Relaxed point defects in Ag2ZnIn2S5 (Cm)

Each is one defect in a periodic cell, named by the atoms that it adds and removes. Nearby atoms may have rearranged, and its site needn't be the most stable one. Unless it was free, the lattice is the bulk crystal's, which may come from another functional.

One interstitial Al atom (Ag10AlIn10S25Zn5, charge +2, atomic moments summing to 0.7 μB), loosely relaxed in r2SCAN:
51
Lattice="1.6132 -7.9686 -5.6218 -10.4861 -1.9921 0.0204 3.2264 3.9843 -11.2435" pbc="T T T"
S 4.235 -2.125 -15.301
Zn 1.983 -1.871 -14.7
S -1.815 -4.118 -14.154
In -4.132 -3.066 -14.07
Al -6.306 -5.879 -13.91
S 1.891 -3.965 -13.454
S 1.712 0.021 -13.407
In -0.529 -0.009 -12.365
S -4.796 -5.865 -12.263
In -0.411 -4.007 -12.2
S -4.845 -1.872 -11.955
Ag 3.258 -0.334 -11.5
Ag -7.015 -5.931 -10.994
S -0.74 1.999 -10.902
S -0.78 -6.015 -10.797
S -0.662 -1.976 -10.819
Ag -3.087 -2.009 -10.218
Ag -3.125 1.86 -10.066
Ag -3.204 -5.986 -10.027
S -7.673 -7.982 -9.709
S -7.649 -3.898 -9.65
S -7.621 0.161 -9.458
Zn 0.577 1.854 -8.978
Zn 0.688 -5.968 -8.899
Zn 0.704 -2.02 -8.859
S -3.753 -8.024 -8.661
S -3.713 -3.937 -8.664
S -3.626 -0.095 -8.561
In -6.099 -7.924 -7.842
In -6.038 -3.974 -7.805
S 0.214 -3.999 -7.688
S 0.219 -0.02 -7.701
In -5.873 -0.162 -7.605
In -2.153 -7.96 -6.802
In -2.097 -3.954 -6.819
In -2.035 0.002 -6.702
S -6.403 -5.958 -6.386
S -6.478 -2.084 -6.264
Ag -8.774 -5.839 -5.589
Ag 1.562 -0.07 -5.541
S -2.542 -5.946 -5.369
S -2.355 -2.011 -5.266
Ag -4.724 -2.09 -4.467
Ag -4.913 -6.011 -4.346
S -9.293 -4.024 -3.976
Zn -0.985 -1.977 -3.329
S -5.414 -3.969 -2.903
S -1.498 -0.004 -2.162
In -7.776 -3.793 -2.056
S -8.064 -1.833 -0.633
Ag -0.025 -0.049 -0.177

One interstitial O atom (Ag10In10OS25Zn5, charge -2), loosely relaxed in r2SCAN:
51
Lattice="1.6132 -7.9686 -5.6218 -10.4861 -1.9921 0.0204 3.2264 3.9843 -11.2435" pbc="T T T"
S 4.173 -2 -15.222
Zn 1.911 -2.007 -14.358
S -2.249 -4.163 -14.268
O 0.044 -1.99 -13.719
In -4.58 -4.032 -13.485
S 1.933 -4.259 -13.335
S 1.972 0.25 -13.316
In -0.407 -3.738 -12.614
In -0.366 -0.25 -12.578
S -4.76 -1.999 -12.049
S -4.808 -5.992 -11.949
Ag -7.244 -6.021 -11.192
Ag -7.161 -2.022 -11.185
S -0.69 -5.862 -10.968
S -0.668 1.875 -10.979
S -0.796 -2.014 -10.749
Ag -3.043 1.941 -10.207
Ag -3.05 -5.959 -10.122
Ag -3.201 -1.965 -10.077
S -7.638 -4.01 -9.684
S -7.573 0.008 -9.738
S -7.631 -7.982 -9.631
Zn 0.655 -5.922 -9.005
Zn 0.737 1.88 -9.021
Zn 0.678 -2.037 -8.944
S -3.722 -7.932 -8.602
S -3.731 -3.985 -8.607
S -3.69 0.019 -8.57
In -6.091 -4.024 -7.79
S 0.22 -0.054 -7.76
In -6.07 0.035 -7.823
In -6.072 -7.985 -7.749
S 0.225 -3.993 -7.719
In -2.062 -8.034 -6.774
In -2.067 -4.01 -6.795
In -2.041 0.073 -6.749
S -6.415 -1.981 -6.415
S -6.424 -5.988 -6.315
Ag 1.507 -7.834 -5.6
Ag -8.846 -1.912 -5.633
Ag -8.871 -6.105 -5.517
S -2.386 -6.004 -5.395
S -2.313 -1.973 -5.305
Ag -4.724 -1.904 -4.544
Ag -4.84 -5.959 -4.289
S -9.218 -3.948 -4.154
Zn -0.861 -1.894 -3.351
S -5.426 -3.787 -2.983
In -7.744 -3.946 -2.206
S -1.424 0.074 -2.192
S -8.129 -1.996 -0.702

One interstitial O atom (Ag20In20OS50Zn10), loosely relaxed in r2SCAN:
101
Lattice="-7.2597 1.9921 -11.2231 3.2264 -7.9686 -11.2435 -12.0993 -5.9764 5.6422" pbc="T T T"
S -7.084 -6.003 -18.98
S -3.202 -5.97 -17.621
Ag -5.646 -5.973 -16.868
S -9.618 -7.996 -16.476
Ag -12.04 -7.962 -15.696
Ag -1.536 -5.992 -15.732
S -6.041 -7.955 -15.323
S -6.04 -3.987 -15.322
Zn -8.189 -7.834 -14.559
Zn -8.185 -3.934 -14.549
S -12.589 -9.948 -14.166
S -2.114 -7.972 -14.214
In -14.988 -9.964 -13.436
In -4.492 -7.97 -13.43
In -4.497 -3.988 -13.425
S -8.699 -1.959 -13.368
S -8.714 -5.888 -13.338
S -8.78 -9.553 -13.046
In -0.475 -7.975 -12.394
In -10.978 -5.948 -12.332
In -11.115 -9.839 -12.224
S -4.811 -9.963 -11.984
S -15.349 -7.976 -12.001
S -4.831 -5.983 -11.986
S -4.826 -1.997 -11.981
Ag -7.268 -5.94 -11.234
Ag -7.278 -1.979 -11.248
Ag -7.211 -9.917 -11.125
S -11.213 -11.931 -10.861
S -0.761 -5.998 -10.889
S -11.233 -3.949 -10.845
S -11.345 -7.839 -10.733
Ag -3.157 -9.947 -10.083
Ag -13.779 -7.984 -10.055
Ag -3.176 -5.975 -10.088
Ag -13.649 -3.962 -10.072
Ag -3.161 -1.979 -10.09
S -7.632 -11.961 -9.71
S -7.648 -7.909 -9.656
S -7.652 -3.961 -9.692
S -7.636 0.011 -9.706
Zn 0.679 -6.029 -8.958
Zn -9.778 -11.95 -8.921
Zn -9.799 -7.954 -8.901
Zn -9.794 -3.996 -8.906
Zn -9.779 -0.006 -8.927
S -14.22 -9.994 -8.567
S -3.721 -7.963 -8.571
S -14.256 -5.963 -8.599
S -3.718 -3.975 -8.587
In -6.086 -11.956 -7.808
S -10.308 -9.963 -7.756
In -6.091 -7.95 -7.772
In -16.61 -5.968 -7.766
S 0.169 -4.06 -7.772
In -6.095 -3.973 -7.807
S -10.301 -1.995 -7.754
In -6.079 0.008 -7.817
S -10.295 -5.978 -7.721
In -12.572 -9.99 -6.751
In -12.59 -6.035 -6.814
In -2.088 -3.971 -6.755
In -2.083 -7.985 -6.748
In -12.549 -2.036 -6.731
S -6.437 -9.965 -6.368
S -6.429 -1.977 -6.371
S -6.427 -5.952 -6.347
S -16.924 -3.97 -6.329
Ag -8.886 -9.964 -5.635
Ag -8.872 -5.948 -5.605
Ag 1.575 -3.983 -5.639
Ag -8.876 -1.958 -5.646
S -12.847 -8.005 -5.269
S -2.36 -5.976 -5.263
S -12.839 -4.076 -5.32
S -2.354 -1.961 -5.279
Ag -4.773 -5.965 -4.452
Ag -15.226 -3.952 -4.455
Ag -4.766 -1.988 -4.48
S -9.278 -11.956 -4.1
S -9.247 -7.975 -4.107
S -9.241 -3.946 -4.085
Zn -11.365 -4.28 -3.416
Zn -11.394 -8.095 -3.335
Zn -0.925 -1.976 -3.334
S -5.327 -7.968 -2.958
S -15.801 -5.955 -2.952
S -5.329 -3.969 -2.959
O -12.465 -2.981 -2.509
In -7.714 -7.974 -2.203
In -7.706 -3.99 -2.179
S -1.44 0.008 -2.156
S -11.878 -6.16 -2.128
In -14.139 -5.935 -1.153
In -3.695 -3.968 -1.133
S -8.042 -5.985 -0.752
Ag -10.477 -5.989 0.006
Ag -0.019 0.003 -0.036
S -3.967 -1.982 0.367
S -10.877 -7.972 1.549
S -6.933 -3.969 2.669

One interstitial P atom (Ag10In10PS25Zn5, charge -3), loosely relaxed in r2SCAN:
51
Lattice="1.6132 -7.9686 -5.6218 -10.4861 -1.9921 0.0204 3.2264 3.9843 -11.2435" pbc="T T T"
S -6.027 -3.919 -15.151
Zn 2.295 -2.022 -14.468
S -2.637 -5.469 -14.041
P -2.028 -2.381 -13.65
S 1.709 -4.055 -13.389
S 1.639 -0.056 -13.354
In -4.328 -3.773 -13.303
In -0.8 -0.398 -12.622
In -0.673 -4.042 -12.49
S -5.05 -1.781 -11.882
S -5.121 -5.785 -11.812
Ag 2.954 -3.96 -11.177
Ag 3 0.082 -11.204
S -0.624 1.762 -10.974
S -0.702 -6.033 -10.857
S -0.522 -2.124 -10.626
Ag -3.018 -2.344 -10.425
Ag -3.155 -5.947 -10.31
Ag -2.953 1.382 -10.265
S -7.604 0.15 -9.672
S -7.672 -7.953 -9.586
S -7.63 -3.906 -9.606
Zn 0.652 -6.014 -8.87
Zn 0.739 1.979 -8.937
Zn 0.749 -1.968 -8.758
S -3.666 -4.081 -8.552
S -3.539 -0.584 -8.61
S -3.685 -7.706 -8.458
In -5.839 0.526 -7.933
In -6.011 -3.763 -7.793
In -6.063 -7.882 -7.736
S 0.235 -4.029 -7.634
S 0.294 0.055 -7.623
In -2.04 -0.013 -6.804
In -2.059 -4.003 -6.719
In -2.085 -8.085 -6.646
S -6.412 -1.649 -6.568
S -6.462 -5.807 -6.406
Ag -8.833 -9.779 -5.564
Ag -8.842 -5.98 -5.48
Ag -8.689 -1.944 -5.493
S -2.307 -6.003 -5.235
S -2.315 -1.993 -5.229
Ag -4.731 -1.316 -4.758
Ag -4.756 -5.514 -4.616
S -9.319 -3.94 -4.037
S -5.484 -3.262 -3.27
Zn -0.962 -2.077 -3.232
In -7.633 -3.924 -2.234
S -1.446 -0.039 -2.077
S -8.027 -1.925 -0.733

One interstitial P atom (Ag10In10PS25Zn5, charge -1), loosely relaxed in r2SCAN:
51
Lattice="1.6132 -7.9686 -5.6218 -10.4861 -1.9921 0.0204 3.2264 3.9843 -11.2435" pbc="T T T"
S -1.454 -4.259 -15.939
S -5.985 -4.025 -15.309
Zn 2.385 -2.016 -14.505
P -2.022 -3.254 -14.227
In -4.317 -4.005 -13.496
S 1.845 -0.034 -13.358
S 1.871 -4.024 -13.334
In -0.476 -4.021 -12.416
In -0.436 -0.148 -12.444
S -4.794 -2.014 -12.019
S -4.817 -5.913 -11.939
Ag 3.069 3.921 -11.252
Ag -7.204 -1.99 -11.249
Ag -7.266 -6.092 -11.12
S -0.524 1.772 -10.876
S -0.699 -5.951 -10.782
S -0.691 -2.027 -10.826
Ag -3.027 1.21 -10.428
Ag -3.139 -5.872 -10.051
Ag -3.127 -1.775 -10.148
S -7.635 -3.963 -9.718
S -7.59 -0.046 -9.632
S -7.637 -7.938 -9.412
Zn 0.728 -1.96 -8.907
Zn 0.753 1.954 -8.871
Zn 0.665 -6.02 -8.788
S -3.705 -3.833 -8.591
S -3.805 -7.761 -8.387
S -3.705 0.013 -8.386
In -6.093 -3.883 -7.832
S 0.18 -3.932 -7.738
S 0.235 -0.001 -7.652
In -6.11 0.052 -7.712
In -6.106 -7.973 -7.426
In -2.07 -3.869 -6.754
In -2.005 0.038 -6.62
In -2.324 -7.976 -6.432
S -6.512 -5.764 -6.306
S -6.478 -1.943 -6.304
Ag 1.538 -3.987 -5.577
Ag -8.896 -1.832 -5.443
S -2.259 -5.788 -5.195
S -2.4 -1.942 -5.168
Ag -4.674 -5.235 -4.636
Ag -4.813 -1.558 -4.462
S 1.098 -1.97 -4.121
Zn -0.997 -1.942 -3.19
S -5.361 -3.566 -2.89
In -7.752 -4.069 -2.298
S -1.649 0.004 -2.036
S -8.223 -2.217 -0.766

One interstitial P atom (Ag10In10PS25Zn5, charge +1), loosely relaxed in r2SCAN:
51
Lattice="1.6132 -7.9686 -5.6218 -10.4861 -1.9921 0.0204 3.2264 3.9843 -11.2435" pbc="T T T"
P 4.136 -4.004 -16.182
S 4.24 -2.136 -15.088
Zn 2.001 -1.886 -14.402
S -2.23 -3.895 -14.2
S 1.654 -3.934 -13.297
S 1.757 0.107 -13.253
In -4.484 -4.006 -13.212
In -0.615 -3.918 -12.347
In -0.551 0.05 -12.313
S -4.933 -1.926 -11.978
S -4.884 -5.964 -11.798
Ag 3.084 -3.831 -11.186
Ag 3.141 0.24 -11.1
S -0.754 -5.929 -10.92
S -0.826 -1.95 -10.82
S -0.862 1.953 -10.738
Ag -3.254 -1.978 -10.093
Ag -3.108 -6.077 -9.979
Ag -3.313 2.024 -9.927
S -7.474 -7.935 -9.754
S -7.699 -3.817 -9.653
S 2.625 2.135 -9.405
Zn 0.825 -5.884 -9.1
Zn 0.639 -1.993 -8.907
Zn 0.378 1.938 -8.74
S -3.792 -3.99 -8.628
S -3.787 -0.008 -8.526
S -3.336 -7.929 -8.312
In -5.755 -7.898 -7.955
In -6.13 -3.972 -7.762
S 0.183 -4.033 -7.795
S 0.127 -0.064 -7.623
In -6.056 0.024 -7.562
In -2.119 -4.043 -6.85
In -2.15 -0.036 -6.675
S -6.511 -6.05 -6.462
In -1.541 -7.983 -6.327
S -6.463 -2.012 -6.261
Ag 1.557 -4.338 -5.66
Ag 1.558 -0.115 -5.486
S -2.41 -2.103 -5.315
S -2.398 -5.903 -5.199
Ag -4.85 -5.998 -4.632
Ag -4.797 -1.845 -4.333
S -9.208 -4.257 -4.176
Zn -0.896 -2.116 -3.479
S -5.213 -4.053 -3.049
S -1.541 -0.008 -2.659
In -7.58 -4.089 -2.339
Ag -9.954 -2.023 -1.403
S -7.606 -2.016 -0.962

One interstitial P atom (Ag10In10PS25Zn5, charge -2, atomic moments summing to 0.7 μB), loosely relaxed in r2SCAN:
51
Lattice="1.6132 -7.9686 -5.6218 -10.4861 -1.9921 0.0204 3.2264 3.9843 -11.2435" pbc="T T T"
S -5.994 -3.922 -15.174
Zn 2.326 -2.012 -14.477
S -2.402 -5.375 -13.906
P -2.065 -2.438 -13.755
S 1.739 -4.03 -13.377
S 1.635 -0.057 -13.371
In -4.332 -3.765 -13.326
In -0.761 -0.381 -12.554
In -0.606 -4.017 -12.482
S -5.051 -5.792 -11.854
S -5.062 -1.796 -11.878
Ag 3.019 -3.947 -11.175
Ag 2.97 0.11 -11.221
S -0.616 1.79 -10.955
S -0.69 -5.998 -10.82
S -0.6 -2.104 -10.651
Ag -3.086 -2.268 -10.38
Ag -3.147 -5.982 -10.253
Ag -2.978 1.499 -10.285
S -7.654 -7.948 -9.607
S -7.654 -3.894 -9.644
S -7.602 0.144 -9.646
Zn 0.679 -6.006 -8.87
Zn 0.729 1.988 -8.929
Zn 0.731 -1.957 -8.783
S -3.667 -4.056 -8.569
S -3.616 -0.474 -8.608
S -3.69 -7.787 -8.488
In -5.888 0.433 -7.864
In -6.028 -3.778 -7.832
In -6.068 -7.876 -7.748
S 0.25 -4.005 -7.655
S 0.245 0.055 -7.646
In -2.075 0.041 -6.781
In -2.071 -8.079 -6.668
In -2.041 -3.985 -6.745
S -6.433 -1.72 -6.514
S -6.461 -5.801 -6.429
Ag -8.866 -9.814 -5.573
Ag -8.842 -5.956 -5.49
Ag -8.755 -1.947 -5.525
S -2.252 -5.993 -5.26
S -2.325 -1.979 -5.256
Ag -4.696 -5.652 -4.697
Ag -4.755 -1.497 -4.698
S 1.155 -1.944 -4.056
Zn -0.985 -2.059 -3.254
S -5.469 -3.414 -3.167
In -7.712 -3.913 -2.19
S -1.433 -0.036 -2.085
S -8.042 -1.904 -0.714

One interstitial P atom (Ag10In10PS25Zn5, atomic moments summing to 0.6 μB), loosely relaxed in r2SCAN:
51
Lattice="1.6132 -7.9686 -5.6218 -10.4861 -1.9921 0.0204 3.2264 3.9843 -11.2435" pbc="T T T"
Zn 1.904 -1.983 -14.56
S -1.943 -4.096 -14.004
S 1.804 0.014 -13.367
In -4.387 -4.041 -13.323
S 1.88 -3.949 -13.32
In -0.453 0.059 -12.361
In -0.323 -3.987 -12.221
S -4.793 -1.996 -11.972
S -4.788 -6 -11.871
Ag -7.022 1.736 -11.371
Ag -7.238 -1.861 -11.242
Ag -7.237 -5.957 -11.12
S -0.683 -1.923 -10.857
S -0.653 -6.016 -10.811
S -0.665 2.038 -10.849
Ag -3.102 -1.894 -10.117
Ag -3.091 2.036 -10.081
Ag -3.069 -5.986 -10.021
S -7.575 -8.014 -9.695
S -7.606 -3.892 -9.73
S -7.596 0.059 -9.618
Zn 0.787 -6.006 -8.894
Zn 0.745 -1.931 -8.944
Zn 0.727 2.032 -8.903
S -3.592 -3.914 -8.655
S -3.592 -8.017 -8.594
S -3.666 0.038 -8.561
In -5.958 -3.904 -7.921
In -5.972 -7.996 -7.85
S 0.202 -3.953 -7.846
In -6.021 0.037 -7.742
S 0.236 0.036 -7.745
In -2.029 -4.031 -6.75
In -2.001 -7.906 -6.711
In -2.023 0.007 -6.745
S -6.343 -5.914 -6.548
S -6.376 -2.001 -6.384
Ag -8.757 -5.79 -5.761
Ag -8.814 -2.024 -5.625
S -2.756 -5.964 -5.315
S -2.288 -2.011 -5.286
S 0.296 -5.98 -4.886
P -8.146 -7.992 -4.489
Ag -4.708 -2.006 -4.51
Ag -5.163 -6.188 -4.364
S -9.222 -4.014 -4.077
Zn -0.901 -2.021 -3.357
S -5.227 -4.022 -3.018
In -7.588 -4.082 -2.26
S -1.37 -0.048 -2.157
S -7.824 -2.077 -0.841

One interstitial N atom (Ag10In10NS25Zn5, charge -3), loosely relaxed in r2SCAN:
51
Lattice="1.6132 -7.9686 -5.6218 -10.4861 -1.9921 0.0204 3.2264 3.9843 -11.2435" pbc="T T T"
S 4.097 -2.001 -15.209
S -2.343 -4.225 -14.274
Zn 1.861 -2.006 -14.318
N -0.013 -1.982 -13.812
In -4.639 -4.062 -13.489
S 1.966 -4.335 -13.306
S 2.017 0.323 -13.27
In -0.412 -3.694 -12.662
In -0.365 -0.285 -12.618
S -4.766 -2 -12.072
S -4.82 -6.011 -11.918
Ag -7.253 -6.039 -11.167
Ag -7.136 -2.052 -11.148
S -0.684 -5.842 -10.984
S -0.661 1.858 -11.002
S -0.795 -2.02 -10.682
Ag -3.021 1.956 -10.21
Ag -3.032 -5.95 -10.111
Ag -3.2 -1.931 -10.118
S -7.615 -4.028 -9.651
S -7.558 0.008 -9.748
S -7.608 -7.983 -9.582
Zn 0.661 -5.903 -9.021
Zn 0.746 1.855 -9.028
Zn 0.687 -2.04 -8.934
S -3.734 -7.935 -8.623
S -3.736 -3.955 -8.635
S -3.684 0.019 -8.564
In -6.068 -4.047 -7.756
In -6.066 0.051 -7.829
In -6.053 -7.992 -7.695
S 0.275 -3.993 -7.706
S 0.238 -0.066 -7.74
In -2.049 -8.049 -6.81
In -2.042 -4.02 -6.847
In -2.029 0.081 -6.747
S -6.411 -1.974 -6.432
S -6.377 -5.992 -6.247
Ag 1.457 -7.814 -5.599
Ag -8.824 -1.875 -5.62
Ag -8.845 -6.133 -5.495
S -2.369 -6.009 -5.49
S -2.309 -1.983 -5.332
Ag -4.711 -1.923 -4.564
Ag -4.777 -5.947 -4.213
S -9.226 -3.941 -4.2
Zn -0.854 -1.893 -3.37
S -5.512 -3.702 -2.971
In -7.799 -3.925 -2.217
S -1.412 0.087 -2.233
S -8.172 -1.998 -0.665

One interstitial N atom (Ag10In10NS25Zn5, charge -1), loosely relaxed in r2SCAN:
51
Lattice="1.6132 -7.9686 -5.6218 -10.4861 -1.9921 0.0204 3.2264 3.9843 -11.2435" pbc="T T T"
S -5.922 -4.084 -15.401
Zn 2.421 -2.021 -14.663
S -2.059 -4.144 -14.351
S 1.877 -4.032 -13.563
S 1.956 0.023 -13.569
In -4.388 -4.054 -13.501
In -0.34 -0.141 -12.666
In -0.386 -3.861 -12.545
S -4.838 -2.042 -12.115
S -4.864 -5.971 -11.993
N -0.305 -1.978 -11.733
Ag 3.119 -3.882 -11.352
Ag 3.174 -0.112 -11.323
S -0.62 1.826 -11.029
S -0.702 -5.809 -10.914
Ag -3.111 -5.946 -10.179
S -1.044 -1.691 -10.23
Ag -3.014 1.797 -10.223
Ag -3.447 -2.11 -10.093
S -7.572 -0.066 -9.776
S -7.629 -7.819 -9.652
S 2.738 -1.994 -9.67
Zn 0.75 1.904 -9.03
Zn 0.691 -5.904 -8.946
Zn 0.631 -1.959 -8.746
S -3.675 -7.92 -8.594
S -3.79 -4.075 -8.544
S -3.726 0.005 -8.545
In -6.047 -7.969 -7.801
In -6.159 -4.02 -7.795
In -6.102 0.017 -7.824
S 0.212 -4.029 -7.614
S 0.275 0.122 -7.569
In -2.025 -8.045 -6.767
In -2.096 -3.99 -6.771
In -2.05 0.131 -6.757
S -6.418 -1.982 -6.399
S -6.4 -6.006 -6.339
Ag -8.808 -5.995 -5.534
Ag -8.776 -1.814 -5.473
S -2.321 -6.022 -5.291
S -2.309 -1.936 -5.314
Ag -4.715 -1.839 -4.56
Ag -4.729 -6.041 -4.435
S -9.169 -3.931 -4.143
Zn -0.837 -1.956 -3.429
S -5.307 -3.916 -3.155
In -7.624 -4.011 -2.254
S -1.407 0.015 -2.233
S -7.991 -2.037 -0.804
Ag 0.023 -0.086 -0.126

One interstitial N atom (Ag10In10NS25Zn5, charge +1), loosely relaxed in r2SCAN:
51
Lattice="1.6132 -7.9686 -5.6218 -10.4861 -1.9921 0.0204 3.2264 3.9843 -11.2435" pbc="T T T"
S -6.016 -4.028 -15.349
Zn 2.34 -1.99 -14.543
S -2.059 -4.124 -14.173
In -4.477 -4.085 -13.472
S 1.845 -3.992 -13.366
S 1.864 0.001 -13.353
In -0.39 -4.031 -12.351
In -0.402 -0.02 -12.376
S -4.84 -2.059 -12.057
S -4.823 -5.938 -11.869
Ag 3.182 -3.919 -11.203
Ag -7.24 -1.933 -11.167
Ag -7.232 1.873 -11.162
S -0.659 -2.021 -10.88
S -0.604 2.006 -10.907
S -0.774 -5.969 -10.822
Ag -3.084 -2.333 -10.333
Ag -3.033 2.196 -10.329
Ag -3.172 -5.793 -9.955
S -7.628 -7.953 -9.712
S -7.656 -3.936 -9.632
S -3.798 -0.046 -9.57
S -7.591 -0.035 -9.534
Zn 0.726 -5.978 -8.922
Zn 0.687 -1.997 -8.866
Zn 0.718 1.967 -8.875
S -3.656 -7.92 -8.59
S -3.726 -3.837 -8.46
N -3.998 -0.027 -8.009
In -6.045 -7.948 -7.853
S 0.003 -0.005 -7.779
In -6.135 -3.974 -7.727
S 0.195 -3.996 -7.729
In -6.167 -0.049 -7.54
In -2.001 -7.928 -6.77
In -2.031 -3.967 -6.669
In -2.239 -0.002 -6.695
S -6.393 -6.012 -6.346
S -6.531 -2.067 -6.194
Ag 1.429 0.008 -5.676
Ag -8.838 -5.988 -5.602
S -2.339 -5.983 -5.225
S -2.381 -1.99 -5.185
Ag -4.763 -6.108 -4.421
Ag -4.786 -2.028 -4.369
S -9.253 -3.993 -4.087
Zn -0.896 -1.983 -3.289
S -5.283 -4.073 -2.939
In -7.672 -4.021 -2.233
S -1.346 0.013 -2.102
S -8.044 -2.002 -0.798

One interstitial N atom (Ag10In10NS25Zn5, charge -2, atomic moments summing to 0.8 μB), loosely relaxed in r2SCAN:
51
Lattice="1.6132 -7.9686 -5.6218 -10.4861 -1.9921 0.0204 3.2264 3.9843 -11.2435" pbc="T T T"
S 4.12 -2.007 -15.248
Zn 1.87 -2.01 -14.37
S -2.307 -4.177 -14.312
N -0.044 -1.993 -13.815
In -4.634 -4.033 -13.51
S 1.951 -4.256 -13.293
S 2.01 0.23 -13.254
In -0.434 -3.74 -12.62
In -0.377 -0.256 -12.58
S -4.752 -1.997 -12.071
S -4.801 -5.984 -11.958
Ag -7.22 -6.039 -11.167
Ag -7.12 -2.058 -11.118
S -0.7 -5.855 -10.974
S -0.675 1.873 -10.995
S -0.762 -2.017 -10.707
Ag -3.041 1.934 -10.216
Ag -3.056 -5.952 -10.112
Ag -3.178 -1.923 -10.11
S -7.578 0.012 -9.746
S -7.619 -7.97 -9.581
S -7.613 -4.041 -9.632
Zn 0.654 -5.914 -9.009
Zn 0.734 1.906 -9.019
Zn 0.697 -2.018 -8.911
S -3.75 -7.935 -8.623
S -3.738 -3.955 -8.636
S -3.686 0.024 -8.566
In -6.072 0.046 -7.835
In -6.069 -7.988 -7.693
In -6.067 -4.03 -7.742
S 0.254 -3.991 -7.703
S 0.227 -0.028 -7.743
In -2.068 -8.057 -6.824
In -2.059 -3.998 -6.846
In -2.037 0.07 -6.743
S -6.427 -1.963 -6.42
S -6.352 -5.988 -6.221
Ag 1.477 -7.837 -5.621
Ag -8.846 -1.876 -5.611
Ag -8.831 -6.117 -5.508
S -2.387 -6.009 -5.477
S -2.313 -1.99 -5.315
Ag -4.716 -1.883 -4.575
Ag -4.712 -5.959 -4.187
S -9.245 -3.948 -4.187
Zn -0.871 -1.946 -3.345
S -5.461 -3.753 -3.02
In -7.775 -3.949 -2.241
S -1.43 0.057 -2.227
S -8.148 -2.024 -0.697

One interstitial N atom (Ag10In10NS25Zn5, atomic moments summing to 0.7 μB), loosely relaxed in r2SCAN:
51
Lattice="1.6132 -7.9686 -5.6218 -10.4861 -1.9921 0.0204 3.2264 3.9843 -11.2435" pbc="T T T"
S -6.028 -4.072 -15.385
Zn 2.336 -2 -14.552
S -2.08 -4.118 -14.182
In -4.493 -4.082 -13.498
S 1.813 -3.996 -13.384
S 1.867 -0.016 -13.344
In -0.425 -4.043 -12.366
In -0.404 -0.029 -12.36
S -4.826 -2.072 -12.095
S -4.859 -5.92 -11.881
Ag 3.157 -3.853 -11.233
Ag -7.205 -1.925 -11.165
Ag -7.183 1.805 -11.172
S -0.638 -2.042 -10.888
S -0.569 2.01 -10.913
S -0.755 -5.96 -10.8
Ag -3.062 -2.333 -10.315
Ag -2.991 2.227 -10.327
Ag -3.171 -5.774 -10.017
S -7.653 -7.916 -9.759
S -7.669 -3.921 -9.608
S -7.569 -0.054 -9.496
S -3.786 -0.029 -9.503
Zn 0.724 -5.974 -8.911
Zn 0.671 -1.993 -8.856
Zn 0.739 1.961 -8.871
S -3.652 -7.902 -8.608
S -3.741 -3.855 -8.458
In -6.059 -7.944 -7.907
N -3.994 -0.034 -7.875
S -0.018 -0.001 -7.782
In -6.134 -3.962 -7.713
S 0.178 -3.99 -7.717
In -6.1 -0.05 -7.52
In -2.009 -7.943 -6.779
In -2.06 -3.976 -6.669
In -2.251 -0.006 -6.676
S -6.413 -6.023 -6.372
S -6.554 -2.071 -6.175
Ag 1.399 0.014 -5.68
Ag -8.853 -5.997 -5.586
S -2.353 -5.995 -5.224
S -2.36 -2.008 -5.162
Ag -4.786 -6.109 -4.447
Ag -4.784 -2.019 -4.374
S -9.236 -3.991 -4.088
Zn -0.874 -2 -3.28
S -5.271 -4.069 -2.937
In -7.663 -4.01 -2.209
S -1.347 0.004 -2.101
S -8.02 -1.961 -0.849

One interstitial C atom (Ag10CIn10S25Zn5, charge +2), loosely relaxed in r2SCAN:
51
Lattice="1.6132 -7.9686 -5.6218 -10.4861 -1.9921 0.0204 3.2264 3.9843 -11.2435" pbc="T T T"
Zn 2.798 -2.219 -15.227
S -1.971 -3.986 -14.01
S 2.243 -3.964 -13.739
In -4.388 -3.989 -13.414
S 1.526 -1.263 -13.021
C 1.274 -2.949 -12.751
In -0.714 -0.2 -12.193
S -4.945 -1.953 -12.115
In -0.622 -3.809 -11.975
S -4.931 -5.908 -11.941
Ag 3.053 -3.773 -11.368
Ag -7.146 -2.027 -10.984
S -0.705 1.967 -10.955
S -0.751 -5.969 -10.799
S -1.189 -1.905 -10.482
Ag -3.191 -5.905 -10.114
Ag -3.115 2.185 -10.134
Ag -3.741 -1.869 -9.957
S -7.651 -7.813 -9.728
S -7.661 0.063 -9.716
S 2.709 -2.013 -9.64
Zn 0.695 1.653 -9.09
Zn 0.717 -5.888 -8.913
Zn 0.547 -1.955 -8.862
S -3.708 -7.953 -8.68
S -3.774 -3.961 -8.577
S -3.849 0.221 -8.6
In -6.07 -7.925 -7.856
In -6.128 -3.984 -7.769
S 0.138 -3.956 -7.734
In -6.18 0.053 -7.741
S 0.134 0.007 -7.633
In -2.087 -7.992 -6.884
In -2.123 -3.948 -6.776
In -2.213 0.1 -6.814
S -6.495 -1.974 -6.372
S -6.257 -5.978 -6.34
Ag -8.703 -5.748 -5.881
Ag -8.791 -9.931 -5.61
Ag 1.583 0.098 -5.523
S -2.286 -6.011 -5.318
S -2.404 -1.92 -5.287
Ag -4.842 -2.018 -4.486
Ag -4.69 -6.089 -4.371
S -8.799 -7.776 -4.306
S -9.2 -4.011 -4.143
Zn -0.771 -1.354 -3.75
S -5.275 -4.015 -2.979
In -7.667 -3.927 -2.23
S -1.362 0.088 -2.108
S -7.978 -1.955 -0.797
